Relaxed structures: In0.4375Ga0.5625P0.3125Sb0.6875/InAs0.0625P0.9375 on GaSb(001)

Each layer is strained to the substrate's lattice, and an alloy is one quasirandom cell.

A superlattice of the two layers (As2Ga15In33P28Sb18), relaxed in r2SCAN:
96
Lattice="8.6394 0 0 0 8.6394 0 0 0 35.1032" pbc="T T T"
Ga 4.342 0 0.682
Ga 4.45 4.358 0.74
Ga 8.491 4.352 0.721
In 8.607 8.638 0.675
Sb 2.155 4.339 2.108
P 6.469 4.403 2.077
Sb 2.245 0.006 2.255
Sb 6.38 8.559 2.316
Ga 6.458 6.235 3.62
Ga 2.199 2.228 3.66
In 6.439 2.393 3.681
Ga 2.172 6.434 3.686
Sb 0.121 2.303 5.221
Sb 4.308 6.326 5.203
Sb 8.638 6.339 5.167
Sb 4.191 2.299 5.338
In 0.015 8.638 6.733
In 4.293 8.587 6.825
Ga 0.182 4.327 6.885
Ga 4.092 4.369 6.946
Sb 6.472 4.294 8.183
P 2.118 4.396 8.347
Sb 6.512 0.045 8.451
Sb 2.111 8.541 8.549
Ga 2.026 6.244 9.877
In 2.16 2.355 9.982
In 6.617 6.392 9.957
In 6.47 2.272 10.082
P 0.125 6.286 11.334
P 0.012 2.328 11.431
Sb 4.209 6.419 11.386
P 4.308 2.25 11.494
In 0.083 8.605 12.582
Ga 4.257 0.143 12.691
Ga 8.582 4.331 12.768
Ga 4.424 4.221 12.886
P 6.522 4.379 14.097
Sb 6.423 8.542 14.138
Sb 2.231 0.034 14.347
Sb 2.155 4.285 14.299
In 6.518 2.299 15.612
Ga 6.467 6.285 15.561
Ga 2.192 6.454 15.789
Ga 2.144 2.18 15.867
Sb 4.394 6.405 17.219
Sb 8.588 6.434 17.174
Sb 4.311 2.201 17.316
Sb 0.027 2.181 17.364
In 4.416 8.599 18.939
In 8.558 8.574 18.965
In 4.325 4.334 19.074
In 0.01 4.366 19.052
As 2.173 8.6 20.372
P 2.163 4.341 20.468
P 6.491 4.329 20.467
P 6.48 8.618 20.46
In 2.163 2.169 21.849
In 6.488 2.156 21.856
In 2.17 6.456 21.911
In 6.48 6.472 21.889
P 0.007 2.157 23.262
P 4.324 2.158 23.26
P 0 6.475 23.29
P 4.33 6.474 23.301
In 0.003 0.003 24.676
In 4.324 0.007 24.682
In 0.002 4.31 24.683
In 4.325 4.307 24.688
P 2.16 0.004 26.078
P 6.486 0.004 26.083
P 2.161 4.317 26.088
P 6.485 4.315 26.088
In 2.156 2.156 27.49
In 6.486 2.16 27.491
In 2.157 6.486 27.484
In 6.484 6.481 27.485
P 0.001 2.164 28.9
P 4.32 2.154 28.88
P 0.002 6.483 28.898
P 4.319 6.492 28.883
In 4.34 0.007 30.303
In 8.615 0.006 30.304
In 0 4.323 30.308
In 4.317 4.32 30.263
P 6.478 0.01 31.724
P 2.179 4.317 31.692
P 6.456 4.325 31.671
As 2.156 0.016 31.804
In 6.456 2.19 33.101
In 6.453 6.467 33.091
In 2.176 2.261 33.221
In 2.179 6.394 33.183
P 8.585 2.302 34.54
P 8.601 6.364 34.503
P 4.367 2.194 34.62
P 4.351 6.472 34.581
